Relaxed structures from a DFT study of Bi on Si's site at the 30° Shockley partial in Si (Fd-3m)

They can include metastable forms and reference structures, such as a clean host or a free molecule. Learned potentials proposed many of the starting structures, and made any amorphous part.

The defect in the dipole's cell (BiSi575, charge +1), relaxed in r2SCAN:
576
Lattice="20.5541 -18.8822 0.9265 19.5229 18.8822 -0.7957 0 0 15.3992" pbc="T T T"
Si 12.002 9.006 -0.305
Si 27.566 9.827 -0.266
Si 16.501 5.886 -0.151
Si 25.38 6.676 -0.177
Si 25.361 9.024 -0.186
Si 14.238 9.801 -0.198
Si 14.267 12.168 -0.171
Si 16.549 3.531 -0.087
Si 23.222 3.534 -0.074
Si 23.171 5.886 -0.127
Si 18.725 6.667 -0.124
Si 18.709 9.023 -0.138
Si 20.931 9.807 -0.135
Si 20.942 12.163 -0.104
Si 16.509 12.949 -0.111
Si 23.16 12.951 -0.132
Si 23.196 15.306 -0.065
Si 21.015 2.742 -0.049
Si 16.588 15.308 -0.021
Si 18.822 16.108 -0.008
Si 12.378 -0.412 0.138
Si 18.91 -0.397 0.079
Si 14.55 0.387 0.065
Si 21.113 0.389 0.059
Si 12.42 -2.779 0.263
Si 25.726 -2.741 0.265
Si 28.082 -6.668 0.408
Si 10.287 -6.034 0.434
Si 10.283 -3.726 0.434
Si 30.316 -5.843 0.51
Si 30.337 -3.448 0.483
Si 8.048 -6.725 0.554
Si 5.879 -2.773 0.671
Si 32.608 -2.702 0.844
Si 5.952 -0.393 0.849
Si 3.788 0.41 0.941
Si 39.559 -0.406 1.07
Si 37.371 0.403 1.126
Si 4.064 2.764 1.162
Si 6.332 3.528 1.242
Si 32.826 -0.361 1.285
Si 6.376 5.893 1.318
Si 33.115 3.62 1.438
Si 33.133 5.957 1.481
Si 8.625 6.643 1.518
Si 28.699 6.721 1.607
Si 28.687 9.059 1.63
Si 10.876 9.834 1.579
Si 9.185 -0.625 1.715
Si 10.95 2.69 1.68
Si 30.907 2.882 1.651
Si 13.14 5.87 1.684
Si 26.501 5.909 1.738
Si 15.362 9.025 1.741
Si 24.253 9.804 1.748
Si 13.174 3.509 1.762
Si 26.54 3.559 1.791
Si 19.842 5.881 1.809
Si 15.369 6.664 1.759
Si 22.058 6.666 1.799
Si 22.038 9.018 1.786
Si 17.593 9.807 1.785
Si 17.612 12.166 1.817
Si 24.254 12.151 1.774
Si 19.841 12.953 1.831
Si 28.83 -0.368 1.942
Si 24.47 0.396 1.938
Si 17.677 2.743 1.86
Si 24.345 2.75 1.851
Si 19.893 3.528 1.865
Si 19.899 15.309 1.908
Si 22.121 16.108 1.887
Si 15.594 -0.402 2.039
Si 22.266 -0.398 1.975
Si 11.246 0.365 2.036
Si 17.797 0.391 2.001
Si 17.969 -16.11 2.098
Si 20.194 -15.316 2.079
Si 20.166 -3.535 2.112
Si 15.72 -2.755 2.124
Si 22.379 -2.75 2.12
Si 20.24 -12.96 2.15
Si 15.822 -12.152 2.205
Si 22.47 -12.178 2.167
Si 15.82 -9.804 2.229
Si 22.484 -9.819 2.196
Si 18.036 -9.024 2.191
Si 24.716 -9.041 2.243
Si 18.012 -6.672 2.178
Si 24.703 -6.679 2.221
Si 13.569 -5.905 2.241
Si 20.228 -5.889 2.168
Si 13.523 -3.552 2.189
Si 26.894 -3.527 2.217
Si 11.386 -9.062 2.347
Si 26.934 -5.89 2.302
Si 9.17 -2.884 2.326
Si 29.117 -2.697 2.314
Si 30.892 0.623 2.261
Si 29.2 -9.856 2.403
Si 11.374 -6.725 2.37
Si 31.454 -6.663 2.467
Si 6.943 -5.956 2.499
Si 6.963 -3.618 2.545
Si 33.701 -5.905 2.664
Si 33.751 -3.54 2.747
Si 7.257 0.365 2.696
Si 36.02 -2.77 2.821
Si 2.72 -0.405 2.86
Si 0.53 0.402 2.914
Si 36.294 -0.415 3.04
Si 34.13 0.39 3.135
Si 7.477 2.705 3.15
Si 34.201 2.771 3.31
Si 32.026 6.723 3.425
Si 9.748 3.43 3.535
Si 29.79 3.724 3.542
Si 9.753 5.821 3.476
Si 29.786 6.032 3.543
Si 11.995 9.026 3.532
Si 11.988 6.644 3.577
Si 27.581 9.812 3.584
Si 14.319 2.729 3.726
Si 27.651 2.779 3.71
Si 16.496 5.881 3.7
Si 23.18 5.887 3.721
Si 18.721 6.664 3.727
Si 25.387 6.687 3.668
Si 18.71 9.021 3.711
Si 25.366 9.033 3.663
Si 14.232 9.812 3.651
Si 20.932 9.807 3.715
Si 14.256 12.182 3.677
Si 20.948 12.164 3.743
Si 16.498 12.955 3.742
Si 23.17 12.952 3.716
Si 27.69 0.411 3.834
Si 21.021 2.745 3.798
Si 16.543 3.524 3.766
Si 23.228 3.534 3.772
Si 16.552 15.315 3.821
Si 23.224 15.309 3.779
Si 18.792 16.108 3.841
Si 18.95 -0.395 3.916
Si 25.52 -0.395 3.908
Si 14.438 0.382 3.947
Si 21.152 0.393 3.895
Si 21.278 -16.113 3.997
Si 16.885 -15.309 4.045
Si 23.52 -15.321 4.021
Si 16.839 -3.539 4.05
Si 19.043 -2.748 4.023
Si 12.225 -0.431 4.045
Si 16.917 -12.954 4.111
Si 23.575 -12.962 4.094
Si 19.137 -12.17 4.084
Si 19.143 -9.814 4.113
Si 21.367 -9.033 4.117
Si 21.345 -6.677 4.101
Si 16.9 -5.891 4.103
Si 23.57 -5.897 4.129
Si 23.515 -3.541 4.061
Si 12.414 -2.775 4.121
Si 25.734 -2.743 4.099
Si 25.817 -12.189 4.16
Si 12.507 -9.829 4.244
Si 25.841 -9.822 4.181
Si 14.712 -9.026 4.163
Si 14.69 -6.678 4.154
Si 28.09 -6.663 4.249
Si 28.082 -9.043 4.298
Si 10.244 -5.913 4.291
Si 30.328 -5.842 4.349
Si 10.224 -3.553 4.298
Si 30.348 -3.453 4.276
Si 8.046 -6.724 4.406
Si 5.924 -2.792 4.513
Si 6.134 -0.43 4.635
Si 32.631 -2.729 4.664
Si 3.928 0.392 4.744
Si 30.936 0.619 4.715
Si 32.985 -0.398 5.029
Si 39.495 -0.405 4.958
Si 37.302 0.4 5.024
Si 4.085 2.756 5.001
Si 6.347 3.518 5.075
Si 6.385 5.886 5.158
Si 33.133 3.619 5.254
Si 33.139 5.956 5.324
Si 30.932 2.871 5.371
Si 8.631 6.641 5.362
Si 10.875 9.835 5.428
Si 10.922 2.677 5.543
Si 13.13 5.859 5.528
Si 28.695 6.726 5.506
Si 28.687 9.062 5.505
Si 13.159 3.493 5.612
Si 26.53 3.566 5.625
Si 26.495 5.915 5.588
Si 15.362 6.658 5.608
Si 22.06 6.666 5.645
Si 15.359 9.021 5.584
Si 22.038 9.017 5.636
Si 17.592 9.803 5.631
Si 24.252 9.801 5.6
Si 24.25 12.148 5.63
Si 28.985 -0.347 5.681
Si 17.683 2.745 5.708
Si 24.338 2.752 5.705
Si 19.897 3.529 5.713
Si 19.845 5.882 5.657
Si 17.615 12.161 5.658
Si 19.844 12.951 5.675
Si 19.907 15.309 5.739
Si 22.131 16.108 5.72
Si 15.63 -0.402 5.845
Si 22.237 -0.399 5.85
Si 17.824 0.393 5.822
Si 24.431 0.399 5.824
Si 20.184 -15.316 5.935
Si 17.956 -16.113 5.955
Si 20.235 -12.959 6.003
Si 15.826 -12.151 6.049
Si 22.465 -12.174 6.019
Si 22.483 -9.815 6.045
Si 18.036 -9.024 6.042
Si 18.009 -6.672 6.032
Si 20.225 -5.891 6.019
Si 13.531 -3.555 6.04
Si 20.16 -3.537 5.959
Si 15.727 -2.755 5.969
Si 22.37 -2.751 5.958
Si 11.088 0.346 5.985
Si 15.821 -9.803 6.079
Si 24.717 -9.036 6.093
Si 24.708 -6.672 6.067
Si 13.574 -5.907 6.084
Si 26.942 -5.88 6.14
Si 26.908 -3.513 6.053
Si 29.145 -2.684 6.101
Si 29.201 -9.858 6.248
Si 11.386 -9.063 6.173
Si 11.377 -6.728 6.171
Si 31.448 -6.662 6.315
Si 9.145 -2.874 6.305
Si 6.937 -5.959 6.354
Si 6.945 -3.622 6.425
Si 33.692 -5.899 6.523
Si 33.735 -3.53 6.607
Si 7.091 0.392 6.65
Si 36 -2.761 6.68
Si 2.781 -0.405 6.654
Si 0.59 0.401 6.72
Si 36.156 -0.397 6.935
Si 9.141 -0.622 6.96
Si 33.949 0.428 7.039
Si 7.448 2.721 7.019
Si 34.159 2.79 7.164
Si 9.745 5.823 7.328
Si 32.029 6.724 7.269
Si 9.732 3.436 7.391
Si 29.85 3.55 7.377
Si 29.831 5.911 7.386
Si 11.988 6.632 7.422
Si 12.003 9.006 7.367
Si 27.567 9.826 7.435
Si 27.648 2.799 7.54
Si 16.501 5.887 7.547
Si 25.38 6.675 7.523
Si 25.362 9.023 7.515
Si 14.236 9.804 7.497
Si 14.264 12.174 7.518
Si 27.82 0.461 7.591
Si 14.331 2.734 7.572
Si 16.549 3.531 7.613
Si 23.222 3.534 7.624
Si 23.171 5.886 7.573
Si 18.725 6.667 7.576
Si 18.708 9.023 7.561
Si 20.931 9.807 7.565
Si 20.942 12.163 7.594
Si 16.508 12.951 7.583
Si 23.16 12.951 7.568
Si 16.587 15.309 7.644
Si 23.196 15.306 7.634
Si 25.621 -0.385 7.721
Si 21.016 2.742 7.651
Si 18.822 16.108 7.677
Si 21.291 -16.114 7.838
Si 12.378 -0.412 7.838
Si 18.91 -0.397 7.779
Si 14.55 0.387 7.765
Si 21.113 0.389 7.757
Si 16.863 -15.313 7.898
Si 23.531 -15.324 7.86
Si 23.58 -12.965 7.937
Si 19.13 -12.172 7.935
Si 21.348 -6.676 7.95
Si 16.836 -3.537 7.903
Si 23.498 -3.537 7.897
Si 19.043 -2.75 7.876
Si 25.712 -2.74 7.916
Si 16.908 -12.956 7.962
Si 25.823 -12.197 8.003
Si 19.142 -9.816 7.962
Si 25.841 -9.828 8.027
Si 14.706 -9.03 8.014
Si 21.366 -9.033 7.967
Si 14.68 -6.681 8.007
Si 16.891 -5.89 7.955
Si 23.573 -5.895 7.974
Si 12.421 -2.779 7.964
Si 12.492 -9.813 8.093
Si 28.081 -9.049 8.144
Si 28.082 -6.668 8.092
Si 10.288 -6.034 8.135
Si 10.284 -3.726 8.136
Si 30.34 -3.449 8.081
Si 30.315 -5.844 8.198
Si 8.048 -6.725 8.255
Si 5.879 -2.773 8.37
Si 32.604 -2.703 8.532
Si 5.953 -0.393 8.548
Si 3.788 0.409 8.639
Si 39.558 -0.406 8.764
Si 37.369 0.403 8.815
Si 4.064 2.763 8.861
Si 6.332 3.526 8.941
Si 32.824 -0.364 8.98
Si 6.374 5.889 9.016
Si 33.114 3.62 9.128
Si 33.132 5.957 9.177
Si 8.625 6.638 9.215
Si 28.7 6.719 9.308
Si 28.688 9.057 9.331
Si 10.886 9.801 9.263
Si 9.185 -0.625 9.415
Si 10.949 2.691 9.378
Si 30.907 2.881 9.351
Si 13.138 5.873 9.378
Si 26.503 5.903 9.436
Si 15.361 9.026 9.435
Si 24.253 9.802 9.449
Si 24.346 2.751 9.549
Si 13.174 3.511 9.46
Si 26.543 3.551 9.485
Si 19.842 5.881 9.509
Si 15.368 6.664 9.457
Si 22.058 6.666 9.499
Si 22.038 9.018 9.487
Si 17.592 9.808 9.483
Si 24.254 12.15 9.474
Si 17.612 12.167 9.512
Si 19.841 12.953 9.528
Si 28.797 -0.291 9.601
Si 24.469 0.398 9.632
Si 17.678 2.744 9.56
Si 19.894 3.527 9.565
Si 19.894 15.31 9.6
Si 22.117 16.108 9.583
Si 28.964 -2.618 9.745
Si 15.594 -0.401 9.739
Si 22.266 -0.398 9.673
Si 11.245 0.366 9.735
Si 17.799 0.391 9.701
Si 17.968 -16.11 9.793
Si 20.193 -15.317 9.776
Si 20.238 -12.961 9.848
Si 20.171 -3.535 9.81
Si 15.722 -2.754 9.826
Si 22.386 -2.75 9.813
Si 15.822 -12.153 9.903
Si 22.468 -12.18 9.865
Si 15.82 -9.805 9.928
Si 22.48 -9.821 9.894
Si 18.036 -9.024 9.891
Si 24.713 -9.047 9.94
Si 18.013 -6.672 9.877
Si 24.697 -6.685 9.918
Si 13.569 -5.905 9.941
Si 20.229 -5.889 9.867
Si 13.525 -3.552 9.89
Si 26.816 -3.541 9.885
Si 11.387 -9.063 10.048
Si 26.931 -5.904 9.987
Si 9.169 -2.884 10.027
Si 30.893 0.617 9.958
Si 29.199 -9.862 10.096
Si 11.374 -6.725 10.07
Si 31.474 -6.706 10.128
Si 6.942 -5.956 10.199
Si 6.962 -3.618 10.245
Si 33.711 -5.912 10.368
Si 33.804 -3.543 10.407
Si 7.256 0.364 10.396
Si 36.059 -2.768 10.501
Si 2.718 -0.406 10.558
Si 0.528 0.399 10.611
Si 36.301 -0.41 10.734
Si 34.144 0.415 10.813
Si 7.477 2.704 10.85
Si 34.207 2.79 11.001
Si 32.027 6.721 11.123
Si 9.747 3.429 11.235
Si 29.793 3.719 11.244
Si 9.752 5.82 11.175
Si 29.788 6.028 11.244
Si 11.999 9.018 11.232
Si 11.99 6.638 11.277
Si 27.581 9.812 11.283
Si 14.317 2.733 11.426
Si 27.65 2.783 11.414
Si 16.495 5.882 11.399
Si 23.181 5.886 11.421
Si 18.72 6.665 11.426
Si 25.39 6.679 11.369
Si 18.708 9.022 11.41
Si 25.367 9.028 11.363
Si 14.236 9.805 11.351
Si 20.931 9.808 11.414
Si 14.266 12.174 11.377
Si 20.947 12.165 11.442
Si 16.505 12.954 11.441
Si 23.169 12.952 11.415
Si 27.682 0.415 11.54
Si 21.024 2.744 11.499
Si 16.542 3.524 11.465
Si 23.231 3.532 11.473
Si 16.561 15.313 11.52
Si 23.218 15.309 11.479
Si 18.798 16.108 11.541
Si 18.952 -0.395 11.617
Si 25.512 -0.388 11.609
Si 14.437 0.384 11.647
Si 21.156 0.391 11.596
Si 21.274 -16.116 11.695
Si 16.893 -15.303 11.742
Si 23.516 -15.326 11.72
Si 19.051 -2.748 11.724
Si 12.225 -0.43 11.745
Si 23.568 -12.969 11.794
Si 16.92 -12.949 11.81
Si 19.139 -12.168 11.783
Si 19.144 -9.812 11.812
Si 21.368 -9.032 11.816
Si 21.346 -6.676 11.801
Si 16.901 -5.891 11.803
Si 23.572 -5.897 11.829
Si 16.844 -3.539 11.75
Si 23.513 -3.541 11.763
Si 12.414 -2.775 11.821
Si 25.729 -2.734 11.803
Si 25.81 -12.204 11.859
Si 12.508 -9.83 11.944
Si 25.825 -9.841 11.881
Si 14.712 -9.027 11.863
Si 14.691 -6.678 11.854
Bi 30.374 -3.435 11.92
Si 28.065 -9.082 11.998
Si 28.044 -6.709 11.952
Si 10.244 -5.914 11.991
Si 10.224 -3.553 11.998
Si 8.045 -6.724 12.106
Si 30.326 -6.096 12.057
Si 5.92 -2.792 12.212
Si 6.132 -0.43 12.335
Si 32.913 -2.652 12.396
Si 3.925 0.391 12.444
Si 30.937 0.604 12.414
Si 39.497 -0.406 12.657
Si 33.034 -0.327 12.739
Si 37.306 0.402 12.722
Si 4.082 2.754 12.701
Si 6.346 3.515 12.776
Si 6.382 5.882 12.859
Si 33.136 3.617 12.955
Si 33.139 5.955 13.024
Si 30.935 2.863 13.074
Si 8.629 6.634 13.064
Si 10.882 9.799 13.144
Si 10.921 2.678 13.243
Si 13.129 5.862 13.233
Si 28.696 6.725 13.206
Si 28.687 9.061 13.204
Si 13.158 3.496 13.314
Si 26.535 3.556 13.338
Si 26.497 5.907 13.292
Si 15.362 6.656 13.308
Si 22.06 6.665 13.345
Si 15.36 9.019 13.286
Si 22.037 9.018 13.335
Si 17.592 9.803 13.332
Si 24.252 9.8 13.298
Si 24.25 12.147 13.329
Si 28.971 -0.315 13.411
Si 17.683 2.745 13.407
Si 24.34 2.751 13.408
Si 19.898 3.528 13.412
Si 19.844 5.882 13.356
Si 17.617 12.162 13.361
Si 19.845 12.952 13.376
Si 19.902 15.309 13.445
Si 22.128 16.109 13.423
Si 15.63 -0.402 13.544
Si 17.825 0.393 13.522
Si 24.435 0.397 13.533
Si 20.185 -15.316 13.635
Si 22.24 -0.399 13.553
Si 17.956 -16.11 13.655
Si 20.235 -12.958 13.703
Si 15.827 -12.152 13.749
Si 22.465 -12.174 13.719
Si 22.482 -9.815 13.746
Si 18.037 -9.024 13.742
Si 18.01 -6.672 13.731
Si 20.227 -5.89 13.72
Si 13.531 -3.556 13.739
Si 20.167 -3.536 13.662
Si 15.728 -2.755 13.667
Si 22.381 -2.752 13.669
Si 11.088 0.347 13.685
Si 15.821 -9.804 13.778
Si 24.716 -9.038 13.795
Si 24.706 -6.673 13.77
Si 13.574 -5.907 13.783
Si 26.87 -3.517 13.777
Si 11.387 -9.065 13.873
Si 11.378 -6.729 13.87
Si 26.943 -5.886 13.855
Si 29.198 -9.867 13.955
Si 9.143 -2.874 14.004
Si 29.049 -2.611 14
Si 31.467 -6.707 14.06
Si 6.936 -5.959 14.053
Si 6.943 -3.622 14.124
Si 33.707 -5.914 14.224
Si 7.09 0.392 14.35
Si 33.796 -3.548 14.368
Si 36.041 -2.761 14.4
Si 2.78 -0.405 14.356
Si 0.588 0.4 14.422
Si 36.168 -0.393 14.64
Si 9.14 -0.622 14.659
Si 7.447 2.721 14.721
Si 33.972 0.452 14.766
Si 34.169 2.808 14.874
Si 9.745 5.822 15.032
Si 32.03 6.721 14.971
Si 9.732 3.436 15.092
Si 29.85 3.549 15.079
Si 29.831 5.91 15.085
Si 11.987 6.631 15.133
Si 27.832 0.45 15.347
Si 14.331 2.733 15.272
Si 27.652 2.791 15.262
Si 25.627 -0.39 15.43
Si 21.29 -16.114 15.539
Si 16.872 -15.306 15.601
Si 23.53 -15.324 15.561
Si 23.58 -12.965 15.638
Si 19.134 -12.169 15.636
Si 16.836 -3.538 15.601
Si 23.508 -3.536 15.617
Si 19.043 -2.75 15.576
Si 16.912 -12.951 15.663
Si 25.822 -12.197 15.704
Si 19.144 -9.813 15.663
Si 25.841 -9.828 15.729
Si 14.706 -9.031 15.714
Si 21.367 -9.031 15.668
Si 14.68 -6.681 15.706
Si 21.349 -6.675 15.651
Si 16.891 -5.891 15.655
Si 23.575 -5.893 15.68
Si 12.493 -9.815 15.793
Si 28.08 -9.049 15.849
